Relaxed structures: Fe4TiSi3

In Fe4TiSi3, one Si atom in 12 (site 1 of 3) was replaced by P, As or Sn. All runs used one cell of 32 atoms, in which the atoms and the lattice relaxed.

Fe4TiSi3 (P4/mmm), relaxed in r2SCAN+rVV10:
{"group": "P4/mmm", "cell": {"a": 3.917, "c": 5.541}, "sites": [["Fe", "4i", 0, 0.5, 0.2593], ["Si", "1b", 0, 0, 0.5], ["Si", "1c", 0.5, 0.5, 0], ["Si", "1d", 0.5, 0.5, 0.5], ["Ti", "1a", 0, 0, 0]]}

Fe4TiSi3 (P4/mmm), relaxed in HISS:
{"group": "P4/mmm", "cell": {"a": 3.88, "c": 5.488}, "sites": [["Fe", "4i", 0, 0.5, 0.2587], ["Si", "1b", 0, 0, 0.5], ["Si", "1c", 0.5, 0.5, 0], ["Si", "1d", 0.5, 0.5, 0.5], ["Ti", "1a", 0, 0, 0]]}

Fe4TiSi3 (P4/mmm), relaxed in HSE06:
{"group": "P4/mmm", "cell": {"a": 3.903, "c": 5.522}, "sites": [["Fe", "4i", 0, 0.5, 0.2589], ["Si", "1b", 0, 0, 0.5], ["Si", "1c", 0.5, 0.5, 0], ["Si", "1d", 0.5, 0.5, 0.5], ["Ti", "1a", 0, 0, 0]]}

P substituting for Si (site 1 of 3) in Fe4TiSi3 (P4/mmm), 1 in 12, relaxed in r2SCAN:
{"group": "I4/mmm", "cell": {"a": 7.852, "c": 11.077}, "sites": [["Fe", "16n", 0, 0.2474, 0.1184], ["Fe", "16n", 0, 0.2502, 0.3792], ["P", "2a", 0, 0, 0], ["Si", "2b", 0, 0, 0.5], ["Si", "4c", 0, 0.5, 0], ["Si", "8f", 0.25, 0.25, 0.25], ["Si", "8h", 0.247, 0.247, 0.5], ["Ti", "4d", 0, 0.5, 0.25], ["Ti", "4e", 0, 0, 0.2494]]}

P substituting for Si (site 1 of 3) in Fe4TiSi3 (P4/mmm), 1 in 12, relaxed in PBEsol:
{"group": "I4/mmm", "cell": {"a": 7.844, "c": 11.064}, "sites": [["Fe", "16n", 0, 0.2472, 0.1184], ["Fe", "16n", 0, 0.2503, 0.3792], ["P", "2a", 0, 0, 0], ["Si", "2b", 0, 0, 0.5], ["Si", "4c", 0, 0.5, 0], ["Si", "8f", 0.25, 0.25, 0.25], ["Si", "8h", 0.2472, 0.2472, 0.5], ["Ti", "4d", 0, 0.5, 0.25], ["Ti", "4e", 0, 0, 0.2497]]}

P substituting for Si (site 1 of 3) in Fe4TiSi3 (P4/mmm), 1 in 12, relaxed in r2SCAN+rVV10:
{"group": "I4/mmm", "cell": {"a": 7.838, "c": 11.049}, "sites": [["Fe", "16n", 0, 0.2474, 0.1185], ["Fe", "16n", 0, 0.2502, 0.3791], ["P", "2a", 0, 0, 0], ["Si", "2b", 0, 0, 0.5], ["Si", "4c", 0, 0.5, 0], ["Si", "8f", 0.25, 0.25, 0.25], ["Si", "8h", 0.247, 0.247, 0.5], ["Ti", "4d", 0, 0.5, 0.25], ["Ti", "4e", 0, 0, 0.2494]]}

P substituting for Si (site 1 of 3) in Fe4TiSi3 (P4/mmm), 1 in 12, relaxed in HSE06:
{"group": "I4/mmm", "cell": {"a": 7.819, "c": 10.983}, "sites": [["Fe", "16n", 0, 0.2474, 0.1188], ["Fe", "16n", 0, 0.2501, 0.379], ["P", "2a", 0, 0, 0], ["Si", "2b", 0, 0, 0.5], ["Si", "4c", 0, 0.5, 0], ["Si", "8f", 0.25, 0.25, 0.25], ["Si", "8h", 0.2471, 0.2471, 0.5], ["Ti", "4d", 0, 0.5, 0.25], ["Ti", "4e", 0, 0, 0.2493]]}

As substituting for Si (site 1 of 3) in Fe4TiSi3 (P4/mmm), 1 in 12, relaxed in r2SCAN:
{"group": "I4/mmm", "cell": {"a": 7.884, "c": 11.102}, "sites": [["As", "2a", 0, 0, 0], ["Fe", "16n", 0, 0.2496, 0.3793], ["Fe", "16n", 0, 0.2513, 0.12], ["Si", "2b", 0, 0, 0.5], ["Si", "4c", 0, 0.5, 0], ["Si", "8f", 0.25, 0.25, 0.25], ["Si", "8h", 0.2456, 0.2456, 0.5], ["Ti", "4d", 0, 0.5, 0.25], ["Ti", "4e", 0, 0, 0.2503]]}

As substituting for Si (site 1 of 3) in Fe4TiSi3 (P4/mmm), 1 in 12, relaxed in PBEsol:
{"group": "I4/mmm", "cell": {"a": 7.876, "c": 11.088}, "sites": [["As", "2a", 0, 0, 0], ["Fe", "16n", 0, 0.2497, 0.3793], ["Fe", "16n", 0, 0.2511, 0.1199], ["Si", "2b", 0, 0, 0.5], ["Si", "4c", 0, 0.5, 0], ["Si", "8f", 0.25, 0.25, 0.25], ["Si", "8h", 0.2459, 0.2459, 0.5], ["Ti", "4d", 0, 0.5, 0.25], ["Ti", "4e", 0, 0, 0.2505]]}

As substituting for Si (site 1 of 3) in Fe4TiSi3 (P4/mmm), 1 in 12, relaxed in r2SCAN+rVV10:
{"group": "I4/mmm", "cell": {"a": 7.87, "c": 11.074}, "sites": [["As", "2a", 0, 0, 0], ["Fe", "16n", 0, 0.2496, 0.3792], ["Fe", "16n", 0, 0.2512, 0.1201], ["Si", "2b", 0, 0, 0.5], ["Si", "4c", 0, 0.5, 0], ["Si", "8f", 0.25, 0.25, 0.25], ["Si", "8h", 0.2457, 0.2457, 0.5], ["Ti", "4d", 0, 0.5, 0.25], ["Ti", "4e", 0, 0, 0.2503]]}

As substituting for Si (site 1 of 3) in Fe4TiSi3 (P4/mmm), 1 in 12, relaxed in HSE06:
{"group": "I4/mmm", "cell": {"a": 7.847, "c": 11.04}, "sites": [["As", "2a", 0, 0, 0], ["Fe", "16n", 0, 0.2495, 0.3791], ["Fe", "16n", 0, 0.2511, 0.1209], ["Si", "2b", 0, 0, 0.5], ["Si", "4c", 0, 0.5, 0], ["Si", "8f", 0.25, 0.25, 0.25], ["Si", "8h", 0.2456, 0.2456, 0.5], ["Ti", "4d", 0, 0.5, 0.25], ["Ti", "4e", 0, 0, 0.2504]]}

Sn substituting for Si (site 1 of 3) in Fe4TiSi3 (P4/mmm), 1 in 12, relaxed in r2SCAN:
{"group": "I4/mmm", "cell": {"a": 7.925, "c": 11.192}, "sites": [["Fe", "16n", 0, 0.249, 0.38], ["Fe", "16n", 0, 0.2581, 0.1237], ["Si", "2b", 0, 0, 0.5], ["Si", "4c", 0, 0.5, 0], ["Si", "8f", 0.25, 0.25, 0.25], ["Si", "8h", 0.2458, 0.2458, 0.5], ["Sn", "2a", 0, 0, 0], ["Ti", "4d", 0, 0.5, 0.25], ["Ti", "4e", 0, 0, 0.2532]]}

Sn substituting for Si (site 1 of 3) in Fe4TiSi3 (P4/mmm), 1 in 12, relaxed in PBEsol:
{"group": "I4/mmm", "cell": {"a": 7.918, "c": 11.172}, "sites": [["Fe", "16n", 0, 0.249, 0.3801], ["Fe", "16n", 0, 0.2583, 0.1237], ["Si", "2b", 0, 0, 0.5], ["Si", "4c", 0, 0.5, 0], ["Si", "8f", 0.25, 0.25, 0.25], ["Si", "8h", 0.246, 0.246, 0.5], ["Sn", "2a", 0, 0, 0], ["Ti", "4d", 0, 0.5, 0.25], ["Ti", "4e", 0, 0, 0.2532]]}

Sn substituting for Si (site 1 of 3) in Fe4TiSi3 (P4/mmm), 1 in 12, relaxed in r2SCAN+rVV10:
{"group": "I4/mmm", "cell": {"a": 7.909, "c": 11.169}, "sites": [["Fe", "16n", 0, 0.249, 0.3799], ["Fe", "16n", 0, 0.258, 0.1238], ["Si", "2b", 0, 0, 0.5], ["Si", "4c", 0, 0.5, 0], ["Si", "8f", 0.25, 0.25, 0.25], ["Si", "8h", 0.2459, 0.2459, 0.5], ["Sn", "2a", 0, 0, 0], ["Ti", "4d", 0, 0.5, 0.25], ["Ti", "4e", 0, 0, 0.2532]]}

Sn substituting for Si (site 1 of 3) in Fe4TiSi3 (P4/mmm), 1 in 12, relaxed in HISS:
{"group": "I4/mmm", "cell": {"a": 7.831, "c": 11.074}, "sites": [["Fe", "16n", 0, 0.2491, 0.3796], ["Fe", "16n", 0, 0.2575, 0.124], ["Si", "2b", 0, 0, 0.5], ["Si", "4c", 0, 0.5, 0], ["Si", "8f", 0.25, 0.25, 0.25], ["Si", "8h", 0.2455, 0.2455, 0.5], ["Sn", "2a", 0, 0, 0], ["Ti", "4d", 0, 0.5, 0.25], ["Ti", "4e", 0, 0, 0.2532]]}

Sn substituting for Si (site 1 of 3) in Fe4TiSi3 (P4/mmm), 1 in 12, relaxed in HSE06:
{"group": "I4/mmm", "cell": {"a": 7.882, "c": 11.132}, "sites": [["Fe", "16n", 0, 0.249, 0.3798], ["Fe", "16n", 0, 0.2578, 0.124], ["Si", "2b", 0, 0, 0.5], ["Si", "4c", 0, 0.5, 0], ["Si", "8f", 0.25, 0.25, 0.25], ["Si", "8h", 0.2456, 0.2456, 0.5], ["Sn", "2a", 0, 0, 0], ["Ti", "4d", 0, 0.5, 0.25], ["Ti", "4e", 0, 0, 0.2532]]}
